Relaxed structures from a DFT study of Mo-Si divacancy in Mo5Si3 (I4/mcm)

They can include metastable forms and reference structures, such as a clean host or a free molecule. Learned potentials proposed many of the starting structures, and made any amorphous part.

A periodic cell (Mo79Si47), relaxed in r2SCAN:
126
Lattice="9.6412 -9.6412 0 -9.6412 -9.6412 0 9.6412 0 -9.7875" pbc="T T T"
Mo 10.405 -17.117 -9.781
Mo 12.304 -15.219 -9.781
Mo 6.977 -13.706 -9.771
Si 11.243 -12.858 -9.758
Mo 4.083 -12.303 -9.784
Mo 8.875 -11.799 -9.772
Si 6.421 -11.245 -9.758
Mo 2.161 -10.39 -9.781
Mo 17.126 -8.891 -9.78
Si 12.85 -8.021 -9.776
Mo 15.198 -6.97 -9.779
Si 8.037 -16.059 -9.728
Si 0.007 -9.647 -8.568
Mo 4.815 -9.636 -8.558
Si 9.634 -9.63 -8.568
Mo 14.466 -9.641 -8.57
Si 4.829 -4.825 -8.579
Mo 9.641 -4.823 -8.597
Si 4.814 -14.451 -8.455
Mo 9.642 -14.455 -8.409
Mo 12.311 -13.735 -7.355
Mo 10.368 -11.791 -7.357
Si 8.034 -3.212 -7.355
Si 6.425 -17.66 -7.322
Mo 8.91 -17.126 -7.349
Mo 6.968 -15.169 -7.329
Mo 2.662 -13.739 -7.322
Mo 5.573 -12.31 -7.311
Mo 0.752 -11.813 -7.344
Si 3.218 -11.264 -7.327
Si 12.853 -11.25 -7.34
Mo 7.476 -10.412 -7.33
Mo 2.156 -8.872 -7.335
Mo 11.804 -8.891 -7.338
Si 6.429 -8.027 -7.346
Mo 8.895 -7.472 -7.348
Mo 4.054 -6.972 -7.336
Mo 13.735 -6.967 -7.318
Si 11.259 -6.423 -7.333
Mo 6.985 -5.561 -7.349
Mo 5.561 -2.665 -7.344
Mo 7.487 -0.743 -7.344
Si 8.086 -12.912 -7.157
Si 1.543 -6.363 -7.16
Si 0 -9.656 -6.118
Mo 4.821 -9.632 -6.113
Si 9.641 -9.622 -6.118
Mo 14.462 -9.647 -6.123
Si 4.835 -4.819 -6.118
Mo 9.635 -4.819 -6.118
Si 8.085 -16.01 -5.078
Si 11.184 -12.917 -5.076
Si 3.218 -17.657 -4.91
Mo 5.571 -16.609 -4.926
Mo 2.663 -15.181 -4.915
Mo 6.968 -13.752 -4.908
Si 1.618 -12.857 -4.902
Mo 4.093 -12.311 -4.917
Mo -0.746 -11.806 -4.888
Mo 8.91 -11.795 -4.887
Si 6.425 -11.26 -4.913
Mo 2.163 -10.388 -4.897
Mo 11.796 -10.408 -4.901
Mo -2.165 -8.869 -4.906
Mo 7.486 -8.895 -4.893
Si 3.212 -8.03 -4.896
Mo 0.727 -7.488 -4.879
Mo 10.393 -7.466 -4.892
Mo 5.561 -6.972 -4.892
Si 8.034 -6.425 -4.881
Mo 2.67 -5.545 -4.88
Mo 6.985 -4.077 -4.887
Mo 4.053 -2.665 -4.9
Si 6.429 -1.611 -4.889
Si 4.814 -14.469 -3.781
Mo -0.001 -4.824 -3.827
Mo -4.826 -9.643 -3.678
Si -0.007 -9.649 -3.668
Mo 4.825 -9.638 -3.666
Si 9.648 -9.632 -3.668
Si 4.829 -4.812 -3.657
Mo -0.001 -14.456 -3.639
Mo 2.161 -18.529 -2.455
Mo 4.083 -16.616 -2.452
Si 8.036 -12.861 -2.508
Mo 5.557 -12.309 -2.457
Si 3.209 -11.257 -2.459
Mo 7.484 -10.387 -2.455
Si -3.22 -8.033 -2.478
Mo -0.767 -7.479 -2.464
Si 1.601 -6.42 -2.478
Mo -2.665 -5.573 -2.465
Mo 2.662 -4.06 -2.455
Mo 0.764 -2.162 -2.455
Si 1.606 -16.061 -2.425
Mo 2.66 -13.731 -2.439
Si -1.602 -12.856 -2.399
Mo -4.078 -12.303 -2.443
Mo 0.743 -11.805 -2.439
Mo -2.163 -10.386 -2.445
Mo 2.159 -8.893 -2.446
Si 6.436 -8.026 -2.43
Mo 8.903 -7.471 -2.429
Mo 4.082 -6.973 -2.444
Mo 6.984 -5.553 -2.429
Si 3.217 -1.601 -2.449
Si 4.821 -14.463 -1.262
Mo -0.001 -4.816 -1.324
Mo -4.817 -9.639 -1.224
Si -0.003 -9.639 -1.224
Mo 4.818 -9.639 -1.224
Si 9.645 -9.639 -1.224
Si 4.821 -4.815 -1.186
Mo -0.001 -14.463 -1.124
Mo 4.082 -12.306 -0.004
Si 6.436 -11.253 -0.018
Mo 2.159 -10.385 -0.002
Mo -2.163 -8.892 -0.003
Si -6.424 -8.037 0
Mo 0.743 -7.474 -0.009
Mo -4.078 -6.975 -0.005
Si -1.602 -6.423 -0.05
Mo 2.66 -5.548 -0.01
Mo -2.657 -4.085 -0.02
Si 1.606 -3.218 -0.023
Mo -0.738 -2.166 -0.02

A periodic cell (Mo79Si47), relaxed in r2SCAN:
126
Lattice="9.6412 -9.6412 0 -9.6412 -9.6412 0 9.6412 0 -9.7875" pbc="T T T"
Mo 10.381 -17.114 -9.779
Mo 12.299 -15.196 -9.779
Mo 6.981 -13.733 -9.77
Si 11.243 -12.858 -9.76
Mo 8.9 -11.805 -9.771
Si 6.434 -11.259 -9.762
Mo 2.158 -10.391 -9.785
Mo 17.121 -8.892 -9.786
Si 12.861 -8.033 -9.779
Mo 15.199 -6.975 -9.786
Si 8.034 -16.064 -9.724
Mo 9.639 -4.823 -8.664
Si -0.003 -9.641 -8.566
Mo 4.816 -9.64 -8.565
Si 9.646 -9.638 -8.567
Mo 14.465 -9.643 -8.566
Si 4.821 -4.817 -8.575
Mo 9.642 -14.459 -8.467
Si 4.823 -14.465 -8.45
Mo 0.741 -11.812 -7.352
Si 6.435 -8.024 -7.353
Mo 8.905 -7.476 -7.357
Si 11.256 -6.42 -7.369
Mo 6.985 -5.554 -7.357
Si 8.037 -3.217 -7.385
Si 6.419 -17.672 -7.32
Mo 8.875 -17.116 -7.326
Mo 6.972 -15.207 -7.292
Mo 2.664 -13.746 -7.332
Mo 12.303 -13.702 -7.332
Si 8.029 -12.862 -7.298
Mo 5.544 -12.315 -7.313
Mo 10.404 -11.798 -7.336
Si 3.211 -11.269 -7.332
Si 12.859 -11.245 -7.334
Mo 7.479 -10.385 -7.338
Mo 2.155 -8.898 -7.342
Mo 11.81 -8.891 -7.338
Mo 4.081 -6.975 -7.342
Mo 13.74 -6.967 -7.313
Si 1.602 -6.421 -7.305
Mo 5.562 -2.662 -7.343
Mo 7.483 -0.745 -7.342
Mo 9.637 -4.819 -6.15
Si -0.006 -9.648 -6.121
Mo 4.821 -9.633 -6.124
Si 9.649 -9.631 -6.123
Mo 14.463 -9.648 -6.111
Si 4.828 -4.813 -6.121
Mo 9.644 -14.457 -5.965
Si 3.217 -17.661 -4.91
Mo 5.569 -16.604 -4.918
Mo 2.665 -15.185 -4.931
Mo 6.956 -13.752 -4.94
Si 1.623 -12.857 -4.917
Mo 4.104 -12.316 -4.921
Mo -0.745 -11.808 -4.9
Mo 8.911 -11.797 -4.918
Si 6.427 -11.257 -4.905
Mo 2.162 -10.386 -4.9
Mo 11.796 -10.41 -4.888
Mo -2.163 -8.871 -4.894
Mo 7.488 -8.896 -4.894
Si 3.213 -8.031 -4.883
Mo 0.731 -7.49 -4.905
Mo 10.394 -7.466 -4.906
Mo 5.561 -6.973 -4.893
Si 8.035 -6.427 -4.897
Mo 2.668 -5.545 -4.904
Mo 6.987 -4.077 -4.899
Mo 4.055 -2.666 -4.885
Si 6.43 -1.611 -4.891
Si -1.555 -6.368 -4.737
Si 1.545 -3.275 -4.708
Si 4.806 -14.462 -3.779
Mo 0.002 -14.457 -3.672
Si 0.001 -9.656 -3.671
Mo -4.824 -9.641 -3.665
Mo 4.825 -9.64 -3.677
Si 9.642 -9.626 -3.672
Si 4.836 -4.82 -3.66
Si 8.099 -12.927 -2.668
Si 1.543 -6.365 -2.621
Mo 2.157 -18.534 -2.453
Mo 4.085 -16.612 -2.45
Si 1.612 -16.067 -2.461
Mo 5.585 -12.31 -2.457
Si 3.214 -11.255 -2.469
Mo 7.485 -10.422 -2.463
Si -3.215 -8.028 -2.477
Mo 2.659 -13.723 -2.445
Si -1.605 -12.854 -2.43
Mo -4.079 -12.307 -2.443
Mo 0.753 -11.808 -2.448
Mo -2.158 -10.385 -2.443
Mo 2.16 -8.869 -2.449
Si 6.431 -8.034 -2.438
Mo -0.734 -7.487 -2.443
Mo 8.893 -7.472 -2.437
Mo 4.056 -6.973 -2.45
Mo 6.986 -5.564 -2.438
Mo -2.675 -5.543 -2.442
Mo 2.671 -4.096 -2.431
Mo 0.728 -2.155 -2.429
Si 3.211 -1.608 -2.445
Mo -0.003 -4.816 -1.378
Si 4.813 -14.454 -1.257
Mo 0 -14.466 -1.193
Mo -4.816 -9.641 -1.219
Si 0.008 -9.647 -1.223
Mo 4.818 -9.641 -1.232
Si 9.634 -9.632 -1.222
Si 4.829 -4.826 -1.183
Si -1.601 -6.422 -0.051
Mo -5.555 -12.31 0
Mo 4.078 -12.304 -0.006
Si 6.424 -11.244 -0.022
Mo 2.163 -10.389 -0.009
Mo -2.159 -8.896 -0.009
Si -6.435 -8.028 -0.005
Mo 0.768 -7.478 -0.009
Mo -4.08 -6.974 -0.008
Mo 2.663 -5.572 -0.009
Mo -2.662 -4.062 -0.018
Si 1.604 -3.22 -0.022
Mo -0.763 -2.163 -0.017

A periodic cell (Mo79Si47), relaxed in r2SCAN:
126
Lattice="9.6412 -9.6412 0 -9.6412 -9.6412 0 9.6412 0 -9.7875" pbc="T T T"
Si 8.035 -16.078 -9.766
Mo 4.073 -12.296 -9.775
Si 16.079 -11.258 -9.764
Mo 11.802 -10.389 -9.78
Mo 17.128 -8.901 -9.78
Si 3.209 -8.032 -9.769
Mo 10.385 -7.48 -9.783
Mo 15.206 -6.985 -9.783
Mo 6.982 -4.082 -9.777
Si 11.252 -3.212 -9.771
Mo 8.905 -2.158 -9.778
Si 4.816 -14.459 -8.561
Mo 9.648 -14.457 -8.569
Mo 4.828 -9.649 -8.57
Si 9.646 -9.64 -8.606
Mo 14.468 -9.636 -8.566
Si 4.819 -4.822 -8.566
Mo 9.634 -4.823 -8.561
Si 0 -9.635 -8.517
Si 8.034 -12.849 -7.354
Mo 5.576 -12.299 -7.364
Si 12.857 -11.254 -7.351
Mo 2.148 -8.9 -7.375
Si 6.437 -17.669 -7.308
Mo 8.906 -17.13 -7.342
Mo 6.975 -15.207 -7.337
Mo 2.652 -13.697 -7.319
Mo 12.304 -13.723 -7.339
Mo 0.718 -11.781 -7.328
Mo 10.385 -11.799 -7.347
Si 3.199 -11.234 -7.3
Mo 7.491 -10.374 -7.348
Mo 11.803 -8.901 -7.345
Si 6.423 -8.036 -7.336
Mo 8.896 -7.483 -7.343
Mo 4.075 -6.985 -7.334
Mo 13.716 -6.973 -7.339
Si 1.611 -6.433 -7.33
Si 11.254 -6.424 -7.345
Mo 6.985 -5.572 -7.35
Si 8.021 -3.203 -7.32
Mo 5.564 -2.663 -7.33
Mo 7.499 -0.719 -7.331
Mo 9.632 -14.463 -6.118
Si 4.811 -14.443 -6.116
Mo 4.818 -9.67 -6.119
Si 9.648 -9.642 -6.129
Mo 14.465 -9.638 -6.117
Si 4.823 -4.828 -6.119
Mo 9.65 -4.807 -6.113
Si 0.123 -9.678 -5.965
Si 3.208 -17.663 -4.895
Mo 5.57 -16.623 -4.89
Mo 2.654 -15.188 -4.895
Mo 6.964 -13.706 -4.897
Si 1.622 -12.752 -4.88
Mo 4.107 -12.27 -4.894
Mo -0.74 -11.802 -4.861
Mo 8.921 -11.8 -4.898
Si -3.206 -11.252 -4.887
Si 6.462 -11.251 -4.9
Mo 11.808 -10.385 -4.896
Mo -2.101 -8.945 -4.871
Mo 7.486 -8.9 -4.896
Si 3.093 -8.223 -4.881
Mo 0.724 -7.459 -4.886
Mo 10.377 -7.487 -4.898
Mo 5.504 -7.007 -4.894
Si -1.621 -6.441 -4.887
Si 8.016 -6.432 -4.902
Mo 2.668 -5.607 -4.892
Mo 6.977 -4.089 -4.888
Si 1.617 -3.223 -4.901
Mo 4.073 -2.669 -4.893
Mo 0.003 -14.46 -3.679
Si 4.812 -14.445 -3.675
Mo 4.821 -9.675 -3.672
Mo -4.817 -9.637 -3.67
Si 9.647 -9.641 -3.671
Mo -0.012 -4.809 -3.673
Si 4.819 -4.829 -3.67
Mo 2.656 -13.704 -2.471
Si -1.632 -12.858 -2.456
Mo -4.082 -12.293 -2.456
Mo 0.692 -11.82 -2.465
Si 3.163 -11.225 -2.499
Mo -2.128 -10.37 -2.476
Si -3.185 -8.034 -2.475
Si 6.423 -8.042 -2.455
Mo -0.709 -7.486 -2.477
Si 1.599 -6.419 -2.465
Mo -2.664 -5.561 -2.453
Mo 2.666 -4.079 -2.453
Mo 2.162 -18.541 -2.446
Mo 4.08 -16.617 -2.447
Si 1.613 -16.07 -2.447
Si 8.026 -12.845 -2.437
Mo 5.559 -12.299 -2.427
Mo 7.488 -10.378 -2.446
Mo 2.2 -8.852 -2.404
Mo 8.893 -7.485 -2.449
Mo 4.068 -6.992 -2.44
Mo 6.975 -5.578 -2.441
Mo 0.739 -2.158 -2.445
Si 3.208 -1.608 -2.442
Si 0.023 -9.639 -1.349
Mo -0.009 -14.466 -1.232
Si 4.819 -14.461 -1.228
Mo 4.829 -9.661 -1.221
Mo -4.816 -9.636 -1.224
Si 9.642 -9.64 -1.211
Mo -0.001 -4.813 -1.22
Si 4.82 -4.818 -1.22
Mo 0.747 -17.122 -0.008
Mo 2.662 -15.203 -0.004
Mo -2.659 -13.719 -0.01
Si 1.61 -12.851 -0.028
Mo 4.067 -12.301 -0.015
Mo -0.732 -11.798 -0.006
Si -3.2 -11.254 -0.026
Mo -7.486 -10.391 -0.006
Mo -2.146 -8.911 -0.016
Si 3.207 -8.031 -0.018
Mo -4.072 -6.982 -0.006
Si -1.606 -6.441 -0.029
Mo 2.66 -5.563 -0.002

A periodic cell (Mo79Si47), relaxed in r2SCAN:
126
Lattice="9.6412 -9.6412 0 -9.6412 -9.6412 0 9.6412 0 -9.7875" pbc="T T T"
Si 8.032 -16.081 -9.769
Mo 12.305 -15.207 -9.775
Mo 4.074 -12.298 -9.775
Mo 8.898 -11.801 -9.772
Si 16.077 -11.257 -9.779
Mo 11.803 -10.398 -9.774
Mo 7.483 -8.902 -9.786
Si 3.205 -8.036 -9.773
Mo 10.387 -7.478 -9.777
Mo 5.559 -6.979 -9.784
Mo 6.982 -4.086 -9.785
Si 11.247 -3.22 -9.772
Si 4.815 -14.459 -8.566
Mo 9.641 -14.465 -8.571
Mo 4.817 -9.656 -8.566
Si 0.004 -9.641 -8.562
Si 9.643 -9.638 -8.563
Mo 14.466 -9.639 -8.566
Si 4.822 -4.817 -8.563
Mo 9.637 -4.826 -8.552
Mo 5.567 -12.301 -7.353
Mo 0.706 -11.807 -7.372
Mo 2.155 -8.899 -7.388
Si 8.013 -3.203 -7.35
Si 6.435 -17.66 -7.332
Mo 8.914 -17.144 -7.33
Mo 6.972 -15.198 -7.337
Mo 2.654 -13.723 -7.345
Mo 12.305 -13.721 -7.334
Si 8.031 -12.851 -7.342
Mo 10.383 -11.802 -7.334
Si 3.182 -11.25 -7.263
Si 12.855 -11.253 -7.34
Mo 7.482 -10.377 -7.334
Mo 11.806 -8.901 -7.337
Si 6.422 -8.035 -7.335
Mo 8.896 -7.468 -7.331
Mo 4.083 -6.98 -7.335
Mo 13.715 -6.972 -7.347
Si 1.612 -6.433 -7.332
Si 11.253 -6.426 -7.339
Mo 6.996 -5.564 -7.34
Mo 5.559 -2.66 -7.334
Mo 7.496 -0.721 -7.337
Mo 9.636 -14.465 -6.116
Si 4.788 -14.445 -6.112
Si 0.106 -9.709 -6.091
Mo 4.815 -9.661 -6.117
Si 9.643 -9.638 -6.118
Mo 14.469 -9.637 -6.119
Si 4.825 -4.824 -6.117
Mo 9.719 -4.717 -6.092
Si 3.22 -17.657 -4.894
Mo 5.557 -16.607 -4.894
Mo 2.604 -15.162 -4.895
Mo 6.952 -13.713 -4.895
Mo 4.07 -12.308 -4.894
Mo -0.707 -11.857 -4.895
Mo 8.893 -11.8 -4.895
Si 6.425 -11.252 -4.895
Si -3.182 -11.241 -4.895
Mo 11.806 -10.378 -4.895
Mo -2.132 -8.9 -4.894
Mo 7.491 -8.867 -4.895
Si 3.136 -8.167 -4.894
Mo 0.753 -7.509 -4.894
Mo 10.401 -7.469 -4.895
Mo 5.54 -6.995 -4.895
Si -1.613 -6.437 -4.895
Si 8.069 -6.383 -4.895
Mo 2.67 -5.588 -4.894
Mo 6.977 -4.076 -4.895
Si 1.612 -3.216 -4.895
Mo 4.088 -2.661 -4.894
Mo 0.078 -14.358 -3.698
Si 4.788 -14.445 -3.677
Si 0.106 -9.709 -3.698
Mo 4.815 -9.661 -3.672
Mo -4.813 -9.637 -3.67
Si 9.643 -9.638 -3.671
Mo -0.005 -4.824 -3.673
Si 4.825 -4.824 -3.672
Mo 2.165 -18.542 -2.452
Si 1.612 -16.068 -2.45
Mo -4.082 -12.301 -2.455
Si 3.181 -11.25 -2.526
Mo -2.145 -10.363 -2.452
Mo 7.483 -10.377 -2.455
Si -3.206 -8.019 -2.457
Si 6.422 -8.035 -2.454
Mo -0.728 -7.503 -2.459
Mo 8.896 -7.468 -2.458
Mo 4.083 -6.98 -2.454
Si 1.613 -6.433 -2.457
Mo -2.669 -5.557 -2.452
Mo 2.664 -4.08 -2.455
Mo 0.742 -2.161 -2.455
Mo 4.074 -16.614 -2.442
Mo 2.654 -13.723 -2.444
Si 8.031 -12.851 -2.447
Si -1.629 -12.845 -2.439
Mo 5.567 -12.301 -2.436
Mo 0.706 -11.807 -2.417
Mo 2.154 -8.899 -2.401
Mo 6.996 -5.564 -2.449
Si 3.214 -1.611 -2.449
Mo -0.005 -14.468 -1.238
Si 4.815 -14.459 -1.223
Mo 4.817 -9.656 -1.223
Mo -4.816 -9.639 -1.223
Si 0.003 -9.641 -1.227
Si 9.643 -9.638 -1.226
Mo 0 -4.824 -1.219
Si 4.822 -4.817 -1.226
Mo 0.746 -17.119 -0.012
Mo -2.659 -13.727 -0.005
Si 1.606 -12.861 -0.017
Mo 4.074 -12.298 -0.014
Si -3.205 -11.256 -0.01
Mo -7.479 -10.398 -0.014
Mo 7.484 -8.902 -0.003
Si 3.205 -8.036 -0.016
Mo 5.559 -6.979 -0.005
Si -1.609 -6.439 -0.021
Mo 2.664 -5.566 -0.014
Mo -0.743 -2.16 -0.017

A periodic cell (Mo79Si47), relaxed in r2SCAN:
126
Lattice="9.6412 -9.6412 0 -9.6412 -9.6412 0 9.6412 0 -9.7875" pbc="T T T"
Si 8.042 -16.063 -9.769
Mo 12.316 -15.203 -9.77
Mo 8.902 -11.789 -9.77
Si 6.438 -11.248 -9.779
Mo 7.496 -8.892 -9.785
Si 3.216 -8.026 -9.779
Mo 10.402 -7.469 -9.782
Mo 5.572 -6.968 -9.784
Mo 6.995 -4.062 -9.782
Si 11.257 -3.207 -9.775
Si 4.844 -14.455 -8.563
Mo 9.654 -14.451 -8.568
Si 0.009 -9.621 -8.563
Mo 4.832 -9.632 -8.568
Si 9.657 -9.628 -8.564
Mo 14.477 -9.628 -8.569
Si 4.836 -4.807 -8.565
Mo 9.649 -4.816 -8.552
Mo 2.678 -13.748 -7.37
Mo 5.577 -12.286 -7.365
Mo 0.716 -11.787 -7.37
Mo 2.179 -8.888 -7.365
Si 6.449 -17.657 -7.327
Mo 8.922 -17.127 -7.328
Mo 6.979 -15.183 -7.328
Mo 12.314 -13.715 -7.334
Si 8.041 -12.841 -7.335
Mo 10.391 -11.791 -7.334
Si 3.201 -11.263 -7.315
Si 12.863 -11.242 -7.344
Mo 7.502 -10.37 -7.333
Mo 11.82 -8.889 -7.341
Si 6.433 -8.031 -7.318
Mo 8.9 -7.467 -7.342
Mo 4.094 -6.962 -7.333
Mo 13.744 -6.956 -7.328
Si 1.623 -6.423 -7.335
Si 11.261 -6.435 -7.331
Mo 6.998 -5.564 -7.342
Si 8.03 -3.203 -7.331
Mo 5.575 -2.644 -7.341
Mo 7.508 -0.721 -7.328
Mo 9.651 -14.455 -6.116
Si 4.794 -14.353 -6.099
Si 0.112 -9.67 -6.099
Mo 4.825 -9.639 -6.12
Si 9.659 -9.629 -6.117
Mo 14.475 -9.631 -6.117
Si 4.835 -4.805 -6.117
Mo 9.705 -4.76 -6.101
Si 3.22 -17.64 -4.895
Mo 5.571 -16.593 -4.895
Mo 2.669 -15.134 -4.895
Mo 6.976 -13.7 -4.895
Mo 1.906 -12.559 -4.894
Mo -0.669 -11.795 -4.895
Mo 8.889 -11.787 -4.895
Si 6.314 -11.319 -4.895
Si -3.176 -11.245 -4.895
Mo 11.815 -10.37 -4.895
Mo -2.129 -8.893 -4.895
Mo 7.491 -8.921 -4.895
Si 3.146 -8.15 -4.895
Mo 0.764 -7.488 -4.895
Mo 10.381 -7.472 -4.895
Mo 5.543 -6.973 -4.895
Si -1.605 -6.428 -4.895
Si 8.058 -6.406 -4.895
Mo 2.678 -5.575 -4.895
Mo 6.992 -4.083 -4.895
Si 1.62 -3.203 -4.895
Mo 4.094 -2.65 -4.895
Mo 0.064 -14.4 -3.69
Si 4.794 -14.353 -3.691
Si 0.111 -9.67 -3.691
Mo -4.808 -9.631 -3.673
Mo 4.825 -9.64 -3.671
Si 9.659 -9.629 -3.674
Mo 0.01 -4.814 -3.674
Si 4.835 -4.805 -3.674
Mo 4.103 -16.597 -2.462
Si 1.62 -16.076 -2.459
Si -1.612 -12.844 -2.459
Si 8.041 -12.841 -2.455
Si 3.201 -11.263 -2.474
Mo -2.133 -10.362 -2.462
Mo 7.502 -10.37 -2.457
Si -3.193 -8.016 -2.463
Si 6.433 -8.031 -2.473
Mo -0.719 -7.486 -2.462
Mo 4.094 -6.962 -2.457
Si 1.623 -6.423 -2.455
Mo -2.663 -5.542 -2.462
Mo 2.673 -4.074 -2.456
Mo 0.749 -2.15 -2.456
Mo 2.178 -18.531 -2.449
Mo 2.677 -13.749 -2.42
Mo -4.066 -12.286 -2.449
Mo 5.576 -12.285 -2.426
Mo 0.715 -11.787 -2.419
Mo 2.178 -8.888 -2.426
Mo 8.9 -7.467 -2.449
Mo 6.998 -5.564 -2.449
Si 3.222 -1.601 -2.447
Mo 0.007 -14.457 -1.239
Si 4.844 -14.455 -1.227
Mo -4.805 -9.628 -1.222
Si 0.009 -9.62 -1.227
Mo 4.832 -9.632 -1.222
Si 9.657 -9.628 -1.226
Mo 0.013 -4.81 -1.223
Si 4.836 -4.807 -1.226
Mo 0.761 -17.11 -0.008
Mo -2.646 -13.703 -0.008
Si 1.616 -12.848 -0.016
Mo -5.566 -12.294 0
Mo 4.076 -12.294 -0.003
Si 6.438 -11.248 -0.012
Mo -7.471 -10.389 0
Mo 2.17 -10.388 -0.003
Mo 7.496 -8.892 -0.006
Si 3.216 -8.026 -0.012
Mo 5.572 -6.968 -0.006
Si -1.599 -6.422 -0.022
Mo 2.675 -5.562 -0.021
Mo -0.739 -2.148 -0.02

A periodic cell (Mo79Si47), relaxed in r2SCAN:
126
Lattice="9.6412 -9.6412 0 -9.6412 -9.6412 0 9.6412 0 -9.7875" pbc="T T T"
Si 8.036 -16.08 -9.775
Si 11.269 -12.859 -9.77
Mo 4.076 -12.306 -9.781
Mo 17.134 -8.908 -9.784
Si 3.22 -8.035 -9.769
Mo 10.366 -7.488 -9.774
Mo 15.216 -6.983 -9.769
Mo 6.99 -4.075 -9.776
Si 11.261 -3.225 -9.781
Mo 11.786 -10.373 -9.73
Si 4.817 -14.463 -8.565
Mo 9.643 -14.462 -8.565
Mo 4.844 -9.649 -8.573
Si 9.642 -9.641 -8.581
Mo 14.486 -9.635 -8.557
Si 4.828 -4.821 -8.565
Mo 9.636 -4.821 -8.565
Si 0.001 -9.643 -8.549
Si 8.036 -12.844 -7.355
Mo 5.575 -12.3 -7.361
Mo 0.725 -11.796 -7.356
Si 12.861 -11.248 -7.361
Mo 2.145 -8.912 -7.399
Si 1.627 -6.425 -7.359
Mo 6.99 -5.567 -7.354
Si 6.448 -17.667 -7.3
Mo 8.919 -17.138 -7.341
Mo 6.977 -15.201 -7.33
Mo 2.66 -13.697 -7.323
Mo 12.316 -13.716 -7.339
Mo 10.394 -11.803 -7.334
Si 3.206 -11.233 -7.313
Mo 7.493 -10.375 -7.346
Mo 11.809 -8.889 -7.33
Si 6.437 -8.034 -7.343
Mo 8.907 -7.478 -7.336
Mo 4.088 -6.985 -7.324
Mo 13.717 -6.977 -7.349
Si 11.261 -6.417 -7.349
Si 8.027 -3.205 -7.312
Mo 5.572 -2.661 -7.332
Mo 7.515 -0.729 -7.319
Mo 9.637 -14.457 -6.117
Si 4.811 -14.442 -6.116
Si 0.1 -9.675 -6.051
Mo 4.827 -9.668 -6.122
Si 9.653 -9.642 -6.124
Mo 14.482 -9.644 -6.115
Si 4.832 -4.826 -6.118
Mo 9.652 -4.802 -6.117
Si 3.225 -17.668 -4.891
Mo 5.574 -16.62 -4.883
Si 7.998 -16.059 -4.878
Mo 2.662 -15.195 -4.892
Mo 6.966 -13.683 -4.902
Si 1.639 -12.783 -4.882
Mo 4.091 -12.249 -4.892
Mo 8.919 -11.799 -4.894
Si -3.169 -11.26 -4.883
Si 6.452 -11.239 -4.875
Mo 11.819 -10.383 -4.897
Mo -2.075 -8.928 -4.85
Mo 7.497 -8.907 -4.897
Si 3.151 -8.126 -4.898
Mo 10.389 -7.482 -4.897
Mo 0.717 -7.405 -4.943
Mo 5.548 -7 -4.909
Si 8.032 -6.432 -4.904
Mo 2.678 -5.591 -4.884
Mo 6.976 -4.096 -4.886
Si 1.628 -3.22 -4.898
Mo 4.09 -2.665 -4.894
Mo -0.665 -11.772 -4.847
Mo 0.004 -14.461 -3.67
Si 4.818 -14.436 -3.676
Mo -4.788 -9.642 -3.671
Mo 0.93 -9.642 -3.673
Mo 4.805 -9.642 -3.671
Si 9.66 -9.642 -3.671
Mo 0.004 -4.822 -3.672
Si 4.818 -4.847 -3.667
Mo 2.678 -13.693 -2.458
Si -1.642 -12.865 -2.464
Mo -4.067 -12.305 -2.459
Mo -2.074 -10.356 -2.493
Si -3.168 -8.023 -2.459
Si 6.452 -8.045 -2.467
Mo -0.665 -7.512 -2.497
Mo 4.092 -7.034 -2.451
Si 1.639 -6.502 -2.46
Mo -2.666 -5.546 -2.456
Mo 2.662 -4.088 -2.45
Si 3.225 -1.616 -2.452
Mo 2.178 -18.542 -2.445
Mo 4.09 -16.619 -2.448
Si 1.628 -16.064 -2.445
Si 8.031 -12.851 -2.438
Mo 5.548 -12.283 -2.434
Mo 0.719 -11.878 -2.399
Si 3.151 -11.158 -2.444
Mo 7.497 -10.376 -2.446
Mo 8.919 -7.484 -2.448
Mo 6.966 -5.6 -2.44
Mo 0.748 -2.16 -2.445
Si 0.103 -9.608 -1.294
Mo -0.004 -14.468 -1.225
Si 4.832 -14.458 -1.225
Mo -4.801 -9.639 -1.228
Mo 4.827 -9.615 -1.22
Si 9.653 -9.641 -1.219
Mo 0.011 -4.841 -1.226
Si 4.811 -4.842 -1.227
Mo 0.753 -17.121 -0.009
Mo 2.675 -15.209 -0.003
Mo -2.664 -13.724 -0.013
Mo 4.089 -12.299 -0.018
Mo -0.722 -11.787 -0.003
Si -3.193 -11.258 -0.043
Si 6.437 -11.25 0
Mo -7.473 -10.395 -0.012
Mo -2.125 -8.914 -0.024
Si 3.206 -8.05 -0.03
Mo -4.069 -6.981 -0.01
Si -1.614 -6.437 -0.031
Mo 2.66 -5.586 -0.019
Mo -0.734 -2.165 -0.007
